Relaxed point defects in Li2AgAsS4 (I-4)

Each is one defect in a periodic cell, named by the atoms that it adds and removes. Nearby atoms may have rearranged, and its site needn't be the most stable one. Unless it was free, the lattice is the bulk crystal's, which may come from another functional.

One S vacancy (Ag6As6Li12S23, charge +2), relaxed in r2SCAN+rVV10:
47
Lattice="2.7933 -8.38 -5.3669 2.7933 8.38 -5.3669 8.38 -2.7933 5.3669" pbc="T T T"
Ag 5.634 -2.585 -8.184
Li 8.468 -0.197 -7.758
Ag 5.252 3.026 -7.706
S 4.356 -4.258 -6.825
S 4.355 1.037 -6.709
S 6.936 -1.398 -6.476
As 5.703 -5.369 -5.604
Li 2.844 -2.732 -5.442
Li 8.592 -2.813 -5.28
As 5.614 -0.078 -5.32
Li 8.442 2.776 -5.287
As 5.596 5.607 -5.334
S 4.328 4.278 -4.157
S 6.742 -4.268 -4.097
S 4.336 -1.337 -4.094
S 10.021 -1.218 -4.086
S 6.803 1.283 -4.117
S 12.205 -4.325 -4.033
Li 5.606 2.819 -2.773
Ag 8.356 -5.513 -2.734
Ag 2.793 0.047 -2.728
Li 5.527 -2.764 -2.643
Li 11.042 -2.795 -2.647
Ag 8.389 0.046 -2.649
S 1.53 -1.553 -1.257
S 7.097 -1.62 -1.295
S 4.097 1.569 -1.269
S 7.077 3.989 -1.285
S 9.793 -9.58 -1.216
S 7.149 -7.134 -1.232
S 4.145 -4.011 -1.165
S 9.663 -4.05 -1.23
S 9.728 1.588 -1.218
Li 10.817 5.211 -0.226
Li 11.193 -0.117 -0.084
As 8.475 -8.354 0.018
As 8.361 -2.817 0.014
Li 5.623 -0.098 -0.047
As 8.313 2.712 -0.019
S 9.741 -7.018 1.21
S 9.59 -1.472 1.21
S 7.058 1.429 1.201
S 7.148 -4.078 1.313
S 3.967 -1.394 1.265
Li 8.347 -0.004 2.587
Li 8.427 -5.595 2.651
Ag 5.572 -2.675 2.7

One S vacancy (Ag6As6Li12S23), loosely relaxed in r2SCAN+rVV10:
47
Lattice="2.7933 -8.38 -5.3669 2.7933 8.38 -5.3669 8.38 -2.7933 5.3669" pbc="T T T"
Ag 5.612 -2.876 -8.006
Li 8.397 -0.015 -7.952
Ag 5.252 3.05 -7.744
S 4.268 1.132 -6.658
S 4.312 -4.428 -6.582
S 6.911 -1.224 -6.627
Li 8.358 -2.88 -5.388
Li 2.923 -2.819 -5.426
As 5.609 -0.017 -5.357
Li 2.783 2.725 -5.344
As 5.469 -5.756 -5.177
S 6.819 1.344 -4.155
S 12.356 -4.348 -4.065
S 6.774 -4.233 -4.143
S 4.379 -1.282 -4.097
S 9.951 -1.308 -4.141
S 4.388 4.279 -4.145
Ag 8.386 -5.452 -2.755
Li 5.63 -2.781 -2.717
Li 11.109 -2.839 -2.715
Ag 8.385 0.047 -2.694
Ag 2.87 0.15 -2.651
Li 5.58 2.793 -2.678
S 7.16 -7.15 -1.298
S 1.541 -1.56 -1.306
S 7.107 -1.58 -1.263
S 7.129 4.005 -1.298
S 9.764 -9.587 -1.23
S 4.163 -3.978 -1.233
S 9.726 -4.026 -1.193
S 9.734 1.57 -1.236
S 4.158 1.656 -1.202
Li 10.889 5.254 -0.237
Li 5.571 0.025 -0.098
As 8.403 -8.4 -0.005
Li 5.658 -5.601 -0.018
As 2.807 -2.77 0.001
As 8.399 -2.79 0.011
As 8.365 2.753 -0.005
S 9.638 -7.04 1.201
S 3.975 -1.399 1.244
S 7.12 1.464 1.214
S 7.151 -4.086 1.257
S 9.57 -1.474 1.299
Li 8.39 -5.586 2.65
Ag 5.594 -2.69 2.662
Li 8.396 0.088 2.697

One S vacancy (Ag6As6Li12S23, charge +1, atomic moments summing to 0.7 μB), relaxed in r2SCAN+rVV10:
47
Lattice="2.7933 -8.38 -5.3669 2.7933 8.38 -5.3669 8.38 -2.7933 5.3669" pbc="T T T"
Ag 5.634 -2.68 -8.129
Li 8.461 -0.175 -7.792
Ag 5.263 3.037 -7.718
S 4.34 -4.322 -6.751
S 4.334 1.065 -6.697
S 6.933 -1.364 -6.5
Li 2.891 -2.779 -5.471
As 5.548 -5.58 -5.407
Li 8.511 -2.867 -5.273
As 5.611 -0.067 -5.326
Li 8.443 2.774 -5.318
S 4.356 4.28 -4.164
S 12.259 -4.325 -4.052
S 6.749 -4.243 -4.133
S 4.337 -1.314 -4.096
S 10.002 -1.252 -4.091
S 6.804 1.302 -4.129
Ag 8.343 -5.503 -2.761
Li 5.574 -2.782 -2.695
Li 11.066 -2.823 -2.658
Ag 8.378 0.045 -2.657
Ag 2.827 0.115 -2.689
Li 5.593 2.819 -2.735
S 1.539 -1.551 -1.282
S 7.093 -1.61 -1.283
S 4.152 1.629 -1.268
S 7.102 4.004 -1.292
S 9.781 -9.578 -1.219
S 7.152 -7.144 -1.246
S 9.674 -4.05 -1.219
S 4.16 -3.993 -1.191
S 9.727 1.589 -1.23
Li 10.847 5.229 -0.232
Li 11.182 -0.103 -0.051
Li 5.576 -0.024 -0.11
As 8.452 -8.368 0.022
As 2.808 -2.767 0.014
As 8.373 -2.81 0.011
As 8.329 2.731 -0.012
S 9.714 -7.02 1.208
S 9.578 -1.469 1.239
S 3.973 -1.386 1.246
S 7.075 1.438 1.194
S 7.147 -4.082 1.296
Li 8.419 -5.588 2.648
Li 8.372 0.047 2.629
Ag 5.578 -2.669 2.682
